Relaxed structures from a DFT study of C on N's site next to a vacancy of N in Si3N4 (P63/m)

They can include metastable forms and reference structures, such as a clean host or a free molecule. Learned potentials proposed many of the starting structures, and made any amorphous part.

A periodic cell (CN94Si72, charge +2), relaxed in HSE06:
167
Lattice="0 -13.1593 0 11.3963 -6.5797 0 -3.7988 6.5797 11.6104" pbc="T T T"
N 8.619 -15.322 0.721
Si 5.388 -14.693 0.717
Si 10.026 -14.307 0.713
N 5.17 -12.975 0.712
N 1.354 -11.202 0.724
N 8.978 -11.182 0.7
Si -0.218 -10.483 0.708
Si 7.395 -10.499 0.747
N -0.001 -8.777 0.703
N 4.812 -8.766 0.733
Si 1.583 -8.105 0.708
Si 9.187 -8.082 0.73
Si 6.208 -7.751 0.733
N 1.422 -6.386 0.717
N 8.978 -6.366 0.729
N 5.17 -4.579 0.71
Si 3.573 -3.9 0.715
N 1.057 -2.189 0.704
N 3.801 -2.196 0.732
Si 2.438 -1.147 0.714
N 7.601 -8.772 0.875
Si 5.09 -12.043 2.148
Si 9.831 -11.63 2.149
Si 3.963 -9.282 2.142
N 10.133 -8.484 2.147
Si 8.971 -5.386 2.144
Si 6.011 -4.97 2.145
N 0.041 -4.401 2.144
Si 0.299 -2.723 2.144
N 10.371 -17.556 2.17
Si 7.823 -15.793 2.176
N 6.222 -15.134 2.179
N 2.393 -13.369 2.179
N 10.018 -13.36 2.158
Si 2.161 -11.653 2.178
N 3.752 -10.977 2.19
N 6.502 -11.027 2.153
N 2.409 -8.555 2.17
N 6.123 -6.733 2.161
Si 1.4 -5.451 2.169
N 2.788 -4.41 2.177
N 7.603 -4.359 2.188
N 8.619 -15.299 3.628
Si 5.392 -14.687 3.63
Si 10.027 -14.279 3.626
N 5.204 -12.956 3.629
N 1.331 -11.212 3.63
Si 7.317 -11.088 3.628
C 8.997 -11.093 3.627
Si -0.23 -10.468 3.627
N -0.008 -8.766 3.624
N 4.753 -8.733 3.628
Si 1.578 -8.107 3.627
Si 9.776 -7.835 3.627
Si 5.638 -7.337 3.628
N 1.436 -6.384 3.629
N 9.025 -6.354 3.627
N 5.158 -4.648 3.627
Si 3.572 -3.907 3.63
N 1.019 -2.163 3.629
N 3.804 -2.199 3.633
Si 2.436 -1.148 3.631
Si 5.09 -12.043 5.109
Si 2.161 -11.653 5.082
N 3.752 -10.977 5.069
N 6.502 -11.029 5.103
Si 3.963 -9.282 5.114
N 2.41 -8.555 5.084
N -1.378 -6.78 5.093
N 6.122 -6.733 5.094
Si 1.4 -5.45 5.09
Si 8.971 -5.386 5.11
Si -1.565 -5.049 5.106
Si 6.011 -4.971 5.109
N 0.041 -4.4 5.113
N 2.787 -4.408 5.084
N 7.603 -4.359 5.064
Si 0.299 -2.723 5.113
Si 7.823 -2.634 5.08
N 6.221 -1.975 5.082
N -1.263 -1.904 5.108
N 2.394 -0.21 5.084
N -1.026 2.182 5.083
N 7.601 -8.773 6.379
N 8.617 -15.322 6.534
N 5.169 -12.976 6.547
N 1.355 -11.204 6.538
Si -0.218 -10.483 6.544
Si 7.396 -10.5 6.508
N -0.001 -8.777 6.54
N 4.813 -8.769 6.523
Si 1.583 -8.104 6.545
Si 9.187 -8.083 6.525
Si 6.208 -7.752 6.522
Si -1.371 -7.726 6.538
N 1.425 -6.384 6.541
N 8.975 -6.368 6.524
N 5.169 -4.579 6.543
Si 3.573 -3.899 6.547
N 3.801 -2.195 6.539
Si 5.388 -1.534 6.545
Si 2.438 -1.146 6.55
N 8.98 -11.18 6.555
N 1.057 -2.186 6.554
Si 5.176 -12.006 7.985
N 3.796 -10.968 7.976
N 6.577 -10.978 7.962
Si 4.006 -9.257 7.992
N 2.426 -8.558 7.986
N -1.399 -6.783 7.988
N 6.193 -6.793 7.957
Si 1.378 -5.428 7.989
Si -1.591 -5.063 8
Si 6.006 -5.062 7.984
N -0.001 -4.386 7.994
N 2.776 -4.403 7.993
N 7.593 -4.386 7.972
Si 0.215 -2.676 7.99
Si 7.811 -2.67 7.984
N -1.375 -1.964 7.963
N 6.225 -1.971 7.991
N 2.399 -0.203 7.996
Si -2.427 1.156 7.992
Si 2.205 1.517 7.986
N -1.028 2.171 7.985
Si 7.384 -10.491 9.42
N 0.001 -8.776 9.439
N 4.821 -8.754 9.43
N 7.598 -8.777 9.389
Si 1.59 -8.1 9.436
Si -1.377 -7.733 9.434
Si 6.221 -7.735 9.422
N 1.414 -6.376 9.437
N -2.43 -4.611 9.442
N 5.166 -4.62 9.424
Si 3.585 -3.911 9.445
N 1.016 -2.167 9.439
Si -2.209 -1.522 9.423
Si 5.391 -1.519 9.441
Si 2.421 -1.154 9.445
N -2.397 0.199 9.43
N 5.208 0.205 9.434
N 1.368 1.96 9.434
Si -0.215 2.67 9.435
N -2.782 4.409 9.432
N 3.8 -2.194 9.472
Si 5.173 -12 10.873
N 3.796 -10.965 10.888
N 6.57 -10.983 10.874
Si 4.013 -9.248 10.882
N 2.43 -8.55 10.884
N -1.404 -6.781 10.882
N 6.2 -6.786 10.868
Si 1.377 -5.427 10.882
Si -1.595 -5.062 10.887
Si 6.007 -5.065 10.867
N -0.003 -4.388 10.897
N 2.777 -4.394 10.904
N 7.596 -4.388 10.874
Si 0.206 -2.678 10.876
Si 7.813 -2.677 10.876
N -1.376 -1.978 10.874
N 6.222 -1.964 10.902
N 2.396 -0.212 10.908
Si -2.423 1.148 10.88
Si 2.208 1.52 10.877
N -1.023 2.168 10.882

A periodic cell (CN94Si72), relaxed in HSE06:
167
Lattice="0 -13.1593 0 11.3963 -6.5797 0 -3.7988 6.5797 11.6104" pbc="T T T"
N 8.622 -15.326 0.722
Si 5.379 -14.691 0.721
Si 10.032 -14.311 0.719
N 5.172 -12.97 0.711
N 1.361 -11.197 0.729
N 8.965 -11.207 0.689
Si -0.216 -10.483 0.725
Si 7.391 -10.502 0.723
N 0.015 -8.775 0.719
N 4.82 -8.752 0.721
Si 1.605 -8.096 0.73
Si 9.178 -8.096 0.735
Si 6.217 -7.732 0.729
N 1.415 -6.375 0.725
N 9.001 -6.373 0.726
N 5.174 -4.621 0.728
Si 3.588 -3.917 0.728
N 3.789 -2.202 0.729
N 0.988 -2.144 0.737
Si 2.411 -1.154 0.732
N 7.587 -8.785 0.792
Si 9.825 -11.627 2.146
N 6.511 -11.013 2.142
N 0.022 -4.368 2.142
N 10.371 -17.554 2.176
Si 7.817 -15.819 2.177
N 6.225 -15.121 2.175
N 2.402 -13.358 2.182
N 10.021 -13.362 2.159
Si 5.099 -12.03 2.154
Si 2.184 -11.635 2.183
N 3.77 -10.952 2.183
Si 4.042 -9.24 2.188
N 2.455 -8.53 2.186
N 9.968 -8.548 2.196
N 6.232 -6.787 2.177
Si 1.382 -5.417 2.173
Si 8.976 -5.422 2.18
Si 6.019 -5.062 2.179
N 2.792 -4.411 2.179
N 7.602 -4.374 2.176
Si 0.176 -2.654 2.188
N 8.621 -15.308 3.629
Si 5.387 -14.685 3.629
Si 10.03 -14.285 3.628
N 5.198 -12.951 3.628
N 1.352 -11.193 3.632
C 8.988 -11.122 3.627
Si 7.318 -10.943 3.627
Si -0.224 -10.472 3.63
N 0.009 -8.763 3.627
N 4.927 -8.771 3.626
Si 1.598 -8.085 3.626
Si 9.039 -8.131 3.629
Si 6.393 -7.755 3.625
N 1.404 -6.363 3.627
N 9.005 -6.367 3.629
N 5.18 -4.611 3.625
Si 3.594 -3.912 3.627
N 3.795 -2.193 3.63
N 0.996 -2.149 3.629
Si 2.412 -1.153 3.631
Si 5.099 -12.03 5.102
Si 2.184 -11.635 5.081
N 3.77 -10.952 5.075
N 6.511 -11.014 5.112
Si 4.043 -9.24 5.064
N 2.455 -8.531 5.066
N -1.375 -6.782 5.096
N 6.233 -6.787 5.073
Si 1.382 -5.417 5.08
Si 8.976 -5.423 5.079
Si 6.019 -5.062 5.071
Si -1.571 -5.048 5.108
N 0.022 -4.368 5.114
N 2.791 -4.411 5.075
N 7.602 -4.374 5.079
Si 0.177 -2.654 5.071
Si 7.817 -2.66 5.081
N -1.428 -1.968 5.061
N 6.224 -1.961 5.083
N 2.401 -0.198 5.081
N -1.025 2.185 5.084
N 8.621 -15.325 6.537
N 5.171 -12.97 6.544
N 1.362 -11.197 6.537
Si -0.216 -10.483 6.536
Si 7.392 -10.502 6.53
N 0.015 -8.775 6.533
N 4.822 -8.753 6.53
N 7.588 -8.785 6.46
Si 1.605 -8.096 6.522
Si 9.178 -8.095 6.523
Si -1.364 -7.732 6.536
Si 6.218 -7.733 6.521
N 1.416 -6.375 6.528
N 9.002 -6.373 6.533
N 5.173 -4.622 6.52
Si 3.588 -3.917 6.526
N 3.788 -2.202 6.534
N 0.988 -2.144 6.522
Si 5.379 -1.532 6.536
Si 2.41 -1.153 6.531
N 8.965 -11.207 6.565
Si 5.171 -12.009 7.989
N 3.795 -10.967 7.979
N 6.573 -10.989 7.98
Si 4.011 -9.253 7.979
N 2.43 -8.549 7.979
N -1.396 -6.79 7.994
N 6.199 -6.79 7.973
Si 1.375 -5.428 7.977
Si -1.592 -5.069 8.002
Si 6.01 -5.065 7.97
N -0.004 -4.386 7.992
N 2.776 -4.406 7.977
N 7.597 -4.385 7.979
Si 0.2 -2.671 7.976
Si 7.81 -2.67 7.985
N -1.388 -1.973 7.976
N 6.22 -1.972 7.986
N 2.391 -0.207 7.985
Si -2.422 1.153 7.984
Si 2.204 1.516 7.985
N -1.023 2.177 7.986
Si 7.384 -10.493 9.433
N 0.001 -8.777 9.438
N 4.817 -8.754 9.43
N 7.597 -8.78 9.413
Si 1.59 -8.102 9.429
Si -1.379 -7.737 9.442
Si 6.22 -7.738 9.424
N 1.408 -6.378 9.428
N -2.431 -4.619 9.448
N 5.166 -4.621 9.415
Si 3.584 -3.914 9.429
N 1.011 -2.172 9.428
N 3.794 -2.198 9.448
Si -2.211 -1.52 9.432
Si 5.384 -1.522 9.438
Si 2.415 -1.157 9.434
N -2.392 0.203 9.433
N 5.204 0.202 9.438
N 1.37 1.963 9.437
Si -0.213 2.67 9.437
N -2.787 4.41 9.442
Si 5.175 -12.006 10.887
N 3.798 -10.965 10.883
N 6.573 -10.982 10.885
Si 4.013 -9.25 10.884
N 2.425 -8.551 10.883
N -1.406 -6.787 10.891
N 6.203 -6.791 10.871
Si 1.372 -5.43 10.876
Si -1.594 -5.065 10.894
Si 6.006 -5.069 10.863
N -0.004 -4.388 10.891
N 2.774 -4.408 10.883
N 7.594 -4.386 10.875
Si 0.21 -2.674 10.882
Si 7.798 -2.67 10.892
N -1.372 -1.97 10.883
N 6.208 -1.974 10.892
N 2.397 -0.21 10.886
Si -2.424 1.152 10.885
Si 2.211 1.516 10.886
N -1.021 2.172 10.887

A periodic cell (CN94Si72, charge -1, net moment 1 μB), relaxed in HSE06:
167
Lattice="0 -13.1593 0 11.3963 -6.5797 0 -3.7988 6.5797 11.6104" pbc="T T T"
N 8.612 -15.329 0.725
Si 5.394 -14.677 0.729
Si 10.005 -14.288 0.733
N 5.193 -12.956 0.723
N 1.351 -11.198 0.725
N 8.961 -11.194 0.684
Si -0.223 -10.469 0.719
Si 7.383 -10.5 0.731
N -0.014 -8.757 0.711
N 4.802 -8.741 0.731
Si 1.576 -8.093 0.72
Si 9.21 -8.085 0.736
Si 6.229 -7.754 0.746
N 1.407 -6.372 0.722
N 9.009 -6.364 0.72
N 5.174 -4.662 0.745
Si 3.599 -3.926 0.737
N 1.046 -2.186 0.711
N 3.813 -2.208 0.729
Si 2.435 -1.162 0.723
N 7.62 -8.785 0.792
N 6.493 -10.936 2.142
N 0.009 -4.377 2.144
N 10.367 -17.531 2.167
Si 7.808 -15.84 2.178
N 6.229 -15.122 2.178
N 2.392 -13.372 2.178
N 9.971 -13.329 2.173
Si 5.142 -11.995 2.172
Si 2.178 -11.648 2.182
Si 9.764 -11.569 2.19
N 3.757 -10.966 2.177
Si 3.98 -9.248 2.182
N 2.392 -8.552 2.171
N 10.1 -8.471 2.153
N 6.261 -6.853 2.212
Si 1.367 -5.42 2.174
Si 8.989 -5.42 2.179
Si 6.024 -5.127 2.195
N 2.786 -4.416 2.181
N 7.594 -4.397 2.177
Si 0.238 -2.675 2.171
N 8.613 -15.332 3.626
Si 5.395 -14.669 3.628
Si 9.997 -14.273 3.625
N 5.185 -12.947 3.627
N 1.336 -11.204 3.633
C 8.917 -10.936 3.625
Si -0.234 -10.463 3.63
Si 7.246 -10.333 3.625
N -0.021 -8.75 3.627
N 4.735 -8.716 3.629
Si 1.572 -8.089 3.628
Si 9.235 -8.101 3.628
Si 6.336 -7.936 3.627
N 1.401 -6.366 3.629
N 9.088 -6.34 3.628
N 5.172 -4.655 3.626
Si 3.599 -3.924 3.629
N 1.048 -2.193 3.629
N 3.814 -2.204 3.63
Si 2.433 -1.163 3.631
N 6.261 -6.853 5.042
Si 5.142 -11.995 5.083
Si 2.178 -11.648 5.084
N 3.756 -10.966 5.084
N 6.492 -10.935 5.107
Si 3.98 -9.248 5.075
N 2.392 -8.552 5.086
N -1.425 -6.749 5.077
Si 1.368 -5.42 5.083
Si 8.989 -5.42 5.078
Si 6.024 -5.127 5.056
Si -1.632 -4.989 5.06
N 0.009 -4.377 5.112
N 2.786 -4.415 5.076
N 7.594 -4.398 5.074
Si 0.238 -2.675 5.087
Si 7.808 -2.68 5.075
N 6.229 -1.963 5.078
N -1.296 -1.892 5.102
N 2.392 -0.213 5.085
N -1.029 2.207 5.093
N 8.612 -15.329 6.526
N 5.192 -12.956 6.532
N 1.352 -11.2 6.543
Si -0.222 -10.47 6.542
Si 7.382 -10.5 6.518
N -0.014 -8.757 6.542
N 7.619 -8.785 6.46
N 4.802 -8.742 6.527
Si 1.576 -8.093 6.536
Si 9.21 -8.085 6.518
Si 6.229 -7.754 6.509
Si -1.392 -7.708 6.517
N 1.408 -6.372 6.535
N 9.009 -6.364 6.536
N 5.174 -4.662 6.505
Si 3.599 -3.926 6.521
N 1.046 -2.185 6.547
N 3.814 -2.208 6.535
Si 5.395 -1.517 6.529
Si 2.436 -1.162 6.539
N 8.96 -11.192 6.565
Si 5.174 -12.002 7.98
N 3.792 -10.964 7.982
N 6.572 -10.979 7.982
Si 4.005 -9.248 7.978
N 2.418 -8.551 7.984
N -1.408 -6.783 7.987
N 6.208 -6.802 7.966
Si 1.378 -5.424 7.982
Si -1.594 -5.06 7.991
Si 6.013 -5.079 7.963
N -0.001 -4.385 8
N 2.786 -4.411 7.976
N 7.596 -4.386 7.975
Si 0.216 -2.673 7.985
Si 7.812 -2.672 7.978
N -1.366 -1.961 7.981
N 6.228 -1.966 7.982
N 2.403 -0.209 7.991
Si -2.42 1.156 7.983
Si 2.205 1.515 7.988
N -1.024 2.182 7.994
Si 7.386 -10.489 9.428
N 0.002 -8.776 9.441
N 4.814 -8.751 9.43
N 7.601 -8.776 9.411
Si 1.589 -8.097 9.437
Si -1.376 -7.734 9.432
Si 6.221 -7.738 9.425
N 1.408 -6.374 9.435
N -2.43 -4.617 9.445
N 5.174 -4.623 9.409
Si 3.593 -3.916 9.428
N 1.018 -2.17 9.441
N 3.806 -2.199 9.446
Si -2.206 -1.518 9.428
Si 5.394 -1.517 9.435
Si 2.426 -1.16 9.443
N -2.39 0.206 9.434
N 5.207 0.207 9.431
N 1.371 1.953 9.446
Si -0.21 2.669 9.443
N -2.778 4.406 9.429
Si 5.177 -12.002 10.883
N 3.795 -10.965 10.882
N 6.571 -10.974 10.878
Si 4.012 -9.251 10.885
N 2.428 -8.548 10.886
N -1.398 -6.786 10.886
N 6.19 -6.786 10.871
Si 1.376 -5.422 10.885
Si -1.595 -5.062 10.893
Si 6.005 -5.063 10.868
N -0.005 -4.383 10.892
N 2.776 -4.401 10.875
N 7.597 -4.386 10.868
Si 0.207 -2.668 10.891
Si 7.815 -2.674 10.883
N -1.38 -1.97 10.883
N 6.232 -1.96 10.883
N 2.411 -0.222 10.898
Si -2.421 1.155 10.886
Si 2.213 1.501 10.896
N -1.013 2.167 10.893

A periodic cell (CN94Si72, charge +2), relaxed in DD-r2SCAN (24.8% exact exchange):
167
Lattice="0 -13.1054 0 11.3496 -6.5527 0 -3.7832 6.5527 11.5686" pbc="T T T"
N 8.585 -15.26 0.718
Si 5.368 -14.628 0.714
Si 9.986 -14.249 0.71
N 5.152 -12.918 0.709
N 1.353 -11.157 0.722
N 8.946 -11.137 0.698
Si 7.37 -10.456 0.745
Si -0.212 -10.439 0.706
N 0.002 -8.74 0.702
N 4.793 -8.731 0.731
Si 1.579 -8.068 0.706
Si 9.152 -8.045 0.728
Si 6.183 -7.72 0.731
N 1.419 -6.357 0.714
N 8.944 -6.336 0.726
N 5.155 -4.562 0.708
Si 3.565 -3.884 0.713
N 1.053 -2.181 0.702
N 3.789 -2.186 0.729
Si 2.428 -1.144 0.711
N 7.573 -8.735 0.873
Si 5.074 -11.991 2.141
Si 9.795 -11.583 2.141
N 6.48 -10.981 2.146
Si 3.948 -9.245 2.134
N 10.093 -8.445 2.141
Si 8.937 -5.36 2.136
Si 5.99 -4.951 2.139
N 0.045 -4.381 2.136
Si 0.299 -2.71 2.137
N 10.332 -17.483 2.162
Si 7.791 -15.726 2.168
N 6.198 -15.067 2.171
N 2.384 -13.316 2.171
N 9.98 -13.306 2.15
Si 2.155 -11.608 2.17
N 3.739 -10.932 2.181
N 2.402 -8.518 2.162
N 6.099 -6.707 2.156
Si 1.399 -5.426 2.161
N 2.783 -4.391 2.169
N 7.574 -4.339 2.18
N 8.585 -15.236 3.615
Si 5.371 -14.623 3.617
Si 9.988 -14.222 3.613
N 5.181 -12.9 3.616
N 1.331 -11.166 3.617
Si 7.293 -11.034 3.615
C 8.965 -11.045 3.614
Si -0.224 -10.425 3.614
N -0.005 -8.73 3.611
N 4.739 -8.703 3.615
Si 1.574 -8.07 3.614
Si 9.729 -7.801 3.614
Si 5.628 -7.32 3.614
N 1.433 -6.355 3.616
N 8.985 -6.325 3.614
N 5.145 -4.619 3.614
Si 3.563 -3.889 3.617
N 1.021 -2.16 3.616
N 3.791 -2.188 3.619
Si 2.428 -1.145 3.618
N 7.573 -4.339 5.047
Si 5.074 -11.991 5.09
Si 2.155 -11.608 5.064
N 6.481 -10.983 5.084
N 3.739 -10.933 5.052
Si 3.948 -9.245 5.096
N 2.402 -8.518 5.065
N -1.37 -6.753 5.074
N 6.099 -6.707 5.073
Si 1.4 -5.425 5.071
Si 8.936 -5.361 5.092
Si -1.554 -5.029 5.088
Si 5.989 -4.952 5.089
N 0.045 -4.38 5.095
N 2.783 -4.389 5.065
Si 0.299 -2.71 5.094
Si 7.791 -2.621 5.062
N 6.197 -1.962 5.064
N -1.257 -1.892 5.088
N 2.385 -0.211 5.066
N -1.018 2.174 5.064
N 7.573 -8.736 6.355
N 8.583 -15.259 6.511
N 5.151 -12.919 6.523
N 1.354 -11.159 6.514
N 8.948 -11.134 6.531
Si 7.371 -10.457 6.484
Si -0.212 -10.439 6.52
N 0.002 -8.74 6.515
N 4.795 -8.734 6.499
Si 1.579 -8.067 6.521
Si 9.152 -8.046 6.5
Si -1.364 -7.696 6.514
Si 6.183 -7.721 6.498
N 1.422 -6.354 6.517
N 8.941 -6.338 6.501
N 5.153 -4.562 6.519
Si 3.565 -3.883 6.523
N 1.053 -2.178 6.531
N 3.789 -2.185 6.515
Si 5.368 -1.523 6.522
Si 2.429 -1.144 6.526
N 3.783 -10.922 7.947
N 6.555 -10.93 7.933
N 6.171 -6.767 7.928
N 7.565 -4.367 7.944
N -1.369 -1.954 7.934
Si 5.159 -11.954 7.956
Si 3.99 -9.217 7.963
N 2.417 -8.52 7.957
N -1.391 -6.757 7.96
Si 1.377 -5.403 7.96
Si -1.58 -5.044 7.971
Si 5.986 -5.043 7.955
N 0.002 -4.367 7.965
N 2.769 -4.382 7.964
Si 0.214 -2.664 7.961
Si 7.779 -2.657 7.955
N 6.2 -1.961 7.963
N 2.392 -0.204 7.968
Si -2.412 1.154 7.963
Si 2.199 1.509 7.957
N -1.019 2.164 7.956
Si 7.359 -10.448 9.386
N 0.004 -8.739 9.404
N 4.802 -8.719 9.396
N 7.57 -8.74 9.355
Si 1.586 -8.064 9.402
Si -1.37 -7.703 9.4
Si 6.196 -7.705 9.387
N 1.411 -6.346 9.403
N -2.416 -4.593 9.408
N 5.15 -4.601 9.39
Si 3.576 -3.895 9.411
N 1.013 -2.159 9.404
N 3.788 -2.184 9.438
Si -2.198 -1.513 9.389
Si 5.371 -1.509 9.407
Si 2.412 -1.15 9.411
N -2.384 0.201 9.396
N 5.189 0.207 9.4
N 1.367 1.952 9.4
Si -0.208 2.66 9.401
N -2.769 4.391 9.398
Si 5.156 -11.948 10.833
N 3.783 -10.918 10.848
N 6.548 -10.936 10.835
Si 3.997 -9.208 10.843
N 2.421 -8.513 10.845
N -1.395 -6.755 10.843
N 6.178 -6.76 10.829
Si 1.376 -5.401 10.842
Si -1.585 -5.043 10.847
Si 5.987 -5.046 10.828
N 7.568 -4.369 10.835
Si 0.205 -2.665 10.837
Si 7.781 -2.664 10.837
N -1.37 -1.968 10.835
Si -2.408 1.147 10.841
Si 2.203 1.512 10.838
N -1.013 2.161 10.843
N 0 -4.369 10.857
N 2.771 -4.374 10.865
N 6.197 -1.954 10.863
N 2.39 -0.213 10.869

A periodic cell (CN94Si72), relaxed in DD-r2SCAN (24.8% exact exchange):
167
Lattice="0 -13.1054 0 11.3496 -6.5527 0 -3.7832 6.5527 11.5686" pbc="T T T"
N 8.586 -15.263 0.719
Si 5.358 -14.627 0.718
Si 9.991 -14.254 0.716
N 5.152 -12.912 0.709
N 1.36 -11.151 0.726
N 8.931 -11.161 0.687
Si 7.365 -10.458 0.721
Si -0.211 -10.439 0.722
N 0.017 -8.738 0.716
N 4.8 -8.717 0.718
Si 1.599 -8.059 0.727
Si 9.14 -8.059 0.732
Si 6.191 -7.701 0.725
N 1.411 -6.345 0.722
N 8.965 -6.343 0.724
N 5.156 -4.601 0.725
Si 3.577 -3.9 0.725
N 3.775 -2.191 0.726
N 0.984 -2.136 0.734
Si 2.401 -1.15 0.729
N 7.557 -8.747 0.785
Si 5.081 -11.976 2.146
Si 9.788 -11.583 2.139
N 6.488 -10.965 2.135
N 0.023 -4.349 2.134
N 10.333 -17.478 2.168
Si 7.784 -15.752 2.169
N 6.198 -15.056 2.167
N 2.392 -13.304 2.174
N 9.983 -13.309 2.151
Si 2.178 -11.589 2.175
N 3.756 -10.906 2.175
Si 4.024 -9.2 2.18
N 2.444 -8.493 2.178
N 9.925 -8.51 2.188
N 6.207 -6.76 2.168
Si 1.38 -5.391 2.165
Si 8.942 -5.395 2.172
Si 5.997 -5.042 2.17
N 2.783 -4.39 2.171
N 7.572 -4.354 2.168
Si 0.174 -2.641 2.179
N 8.585 -15.245 3.616
Si 5.364 -14.62 3.615
Si 9.99 -14.228 3.615
N 5.176 -12.894 3.615
N 1.35 -11.146 3.619
C 8.953 -11.083 3.614
Si 7.293 -10.898 3.614
Si -0.218 -10.428 3.617
N 0.011 -8.726 3.614
N 4.906 -8.735 3.613
Si 9.006 -8.089 3.616
Si 1.593 -8.048 3.613
Si 6.363 -7.721 3.612
N 1.4 -6.333 3.614
N 8.97 -6.335 3.616
N 5.162 -4.591 3.612
Si 3.583 -3.895 3.614
N 3.78 -2.182 3.617
N 0.991 -2.141 3.616
Si 2.401 -1.149 3.618
Si 4.025 -9.201 5.046
N 2.444 -8.493 5.048
N -1.424 -1.957 5.043
Si 5.081 -11.976 5.083
Si 2.178 -11.589 5.063
N 6.488 -10.966 5.092
N 3.756 -10.906 5.057
N -1.366 -6.757 5.078
N 6.208 -6.76 5.056
Si 1.38 -5.391 5.062
Si 8.943 -5.396 5.061
Si -1.562 -5.03 5.09
Si 5.997 -5.042 5.053
N 2.783 -4.389 5.057
N 7.572 -4.354 5.061
N 0.023 -4.349 5.096
Si 0.174 -2.641 5.053
Si 7.783 -2.646 5.063
N 6.198 -1.95 5.064
N 2.392 -0.198 5.062
N -1.017 2.179 5.065
N 7.558 -8.748 6.441
N 8.585 -15.262 6.514
N 5.151 -12.913 6.521
N 1.36 -11.151 6.513
N 8.932 -11.161 6.541
Si 7.365 -10.458 6.506
Si -0.211 -10.439 6.512
N 0.017 -8.738 6.51
N 4.802 -8.718 6.506
Si 1.599 -8.059 6.499
Si 9.141 -8.058 6.5
Si -1.359 -7.701 6.513
Si 6.192 -7.702 6.498
N 1.411 -6.345 6.504
N 8.966 -6.343 6.509
N 5.155 -4.602 6.497
Si 3.577 -3.899 6.503
N 3.774 -2.191 6.51
N 0.984 -2.136 6.499
Si 5.357 -1.521 6.513
Si 2.4 -1.149 6.507
N 6.175 -6.763 7.944
Si 1.372 -5.402 7.949
Si 5.987 -5.045 7.942
N 2.768 -4.385 7.949
Si 0.198 -2.658 7.947
N -1.383 -1.962 7.948
Si 5.152 -11.957 7.961
N 3.781 -10.921 7.951
N 6.55 -10.942 7.952
Si 3.993 -9.214 7.95
N 2.419 -8.512 7.95
N -1.388 -6.763 7.966
Si -1.583 -5.05 7.973
N -0.002 -4.367 7.963
N 7.567 -4.366 7.951
Si 7.776 -2.658 7.957
N 6.194 -1.962 7.957
N 2.383 -0.207 7.956
Si -2.409 1.152 7.955
Si 2.198 1.509 7.956
N -1.016 2.17 7.957
Si 7.357 -10.449 9.399
N 0.002 -8.74 9.404
N 4.796 -8.718 9.396
N 7.567 -8.742 9.38
Si 1.584 -8.065 9.395
Si -1.373 -7.706 9.408
Si 6.195 -7.707 9.391
N 1.403 -6.348 9.394
N -2.418 -4.6 9.413
N 5.148 -4.601 9.382
Si 3.573 -3.897 9.395
N 1.007 -2.164 9.394
N 3.78 -2.188 9.413
Si -2.201 -1.51 9.398
Si 5.362 -1.512 9.404
Si 2.405 -1.153 9.399
N -2.381 0.206 9.399
N 5.184 0.205 9.404
N 1.368 1.955 9.402
Si -0.209 2.66 9.403
N -2.776 4.392 9.408
Si 5.157 -11.953 10.848
N 3.783 -10.919 10.844
N 6.549 -10.934 10.845
Si 3.995 -9.21 10.845
N 2.414 -8.513 10.844
N 6.179 -6.764 10.832
Si 1.369 -5.404 10.837
Si 5.983 -5.049 10.824
N 2.766 -4.388 10.844
N 7.564 -4.367 10.836
Si 0.208 -2.661 10.843
N -1.366 -1.959 10.843
N 2.388 -0.21 10.846
Si -2.411 1.151 10.846
Si 2.204 1.509 10.846
N -1.014 2.166 10.848
N -1.398 -6.76 10.852
Si -1.585 -5.046 10.855
N -0.003 -4.369 10.851
Si 7.765 -2.657 10.853
N 6.182 -1.963 10.853
